Relaxed crystal structures

CaTi2Ir2 (I4/mmm), relaxed in r2SCAN+rVV10:
{"group": "I4/mmm", "cell": {"a": 4.211, "c": 10.824}, "sites": [["Ca", "2a", 0, 0, 0], ["Ti", "4d", 0, 0.5, 0.25], ["Ir", "4e", 0, 0, 0.3804]]}

YPd2Si2 (I4/mmm), relaxed in r2SCAN+rVV10:
{"group": "I4/mmm", "cell": {"a": 4.121, "c": 9.905}, "sites": [["Y", "2a", 0, 0, 0], ["Pd", "4d", 0, 0.5, 0.25], ["Si", "4e", 0, 0, 0.383]]}

CaCo2Si2 (I4/mmm), relaxed in r2SCAN+rVV10:
{"group": "I4/mmm", "cell": {"a": 3.856, "c": 9.854}, "sites": [["Ca", "2a", 0, 0, 0], ["Co", "4d", 0, 0.5, 0.25], ["Si", "4e", 0, 0, 0.3668]]}

CaAl4 (I4/mmm), relaxed in r2SCAN+rVV10:
{"group": "I4/mmm", "cell": {"a": 4.324, "c": 11.185}, "sites": [["Ca", "2a", 0, 0, 0], ["Al", "4d", 0, 0.5, 0.25], ["Al", "4e", 0, 0, 0.3864]]}

CaZn2Si2 (I4/mmm), relaxed in r2SCAN+rVV10:
{"group": "I4/mmm", "cell": {"a": 4.188, "c": 10.096}, "sites": [["Ca", "2a", 0, 0, 0], ["Zn", "4d", 0, 0.5, 0.25], ["Si", "4e", 0, 0, 0.3844]]}

CaZn2Si2 (C2/m), relaxed in r2SCAN+rVV10:
{"group": "C2/m", "cell": {"a": 5.926, "b": 5.929, "c": 5.812, "beta": 119.92}, "sites": [["Ca", "2a", 0, 0, 0], ["Zn", "4h", 0, 0.2337, 0.5], ["Si", "4i", 0.4014, 0, 0.7681]]}
